Relaxed surfaces of TiTa2C3 (Immm)

Miller indices refer to the conventional cell with roughly a = 3.1 Å, b = 9.4 Å, c = 4.4 Å. A slab's termination, or an adsorbate's site, needn't be the most stable one. Unless it was free, the lattice is the bulk crystal's, which may come from another functional.

A (130) slab (15 C, 10 Ta and 5 Ti atoms), relaxed in r2SCAN:
30
Lattice="4.4164 0 0 -2.2082 6.6358 0 0 0 23.7753" pbc="T T F"
C 0 0.008 7.42
C 2.208 2.216 7.446
C 0 4.408 7.421
Ta 2.208 0.015 7.593
Ti 0 2.211 7.576
Ta 2.208 4.414 7.581
Ti 0 0.014 9.726
C 0 2.2 9.654
Ta 2.208 2.194 9.705
Ta 0 4.429 9.709
C 2.208 4.437 9.662
C 0 6.633 9.655
Ta 0 6.623 11.845
Ta 0 2.223 11.931
C 2.208 2.231 11.912
C 0 4.423 11.888
Ti 2.208 4.423 11.888
C 2.208 6.614 11.864
Ti 2.208 2.196 14.049
Ta 0 0.015 14.07
C 2.208 0.009 14.122
C 0 2.212 14.12
Ta 0 4.416 14.066
C 2.208 4.409 14.113
Ta 0 2.195 16.182
Ta 2.208 4.431 16.195
Ti 0 6.635 16.199
C 2.208 6.629 16.329
C 2.208 2.202 16.355
C 0 4.437 16.354

A (001) slab (15 C, 10 Ta and 5 Ti atoms), relaxed in r2SCAN:
30
Lattice="3.129 0 0 0 9.3819 0 0 0 23.7327" pbc="T T F"
C 1.565 1.559 7.425
C 1.565 4.691 7.41
C 1.565 7.823 7.425
Ti 0 0 7.548
Ta 0 3.125 7.583
Ta 0 6.257 7.583
C 0 0 9.642
C 0 3.146 9.637
C 0 6.235 9.637
Ta 1.565 1.523 9.702
Ti 1.565 4.691 9.704
Ta 1.565 7.859 9.702
Ti 0 0 11.866
C 1.565 1.546 11.866
Ta 0 3.151 11.866
C 1.565 4.691 11.866
Ta 0 6.231 11.866
C 1.565 7.836 11.866
Ta 1.565 1.523 14.031
Ti 1.565 4.691 14.029
Ta 1.565 7.859 14.031
C 0 0 14.09
C 0 3.146 14.096
C 0 6.235 14.096
Ta 0 3.125 16.15
Ta 0 6.257 16.15
Ti 0 0 16.185
C 1.565 1.559 16.308
C 1.565 4.691 16.323
C 1.565 7.823 16.308
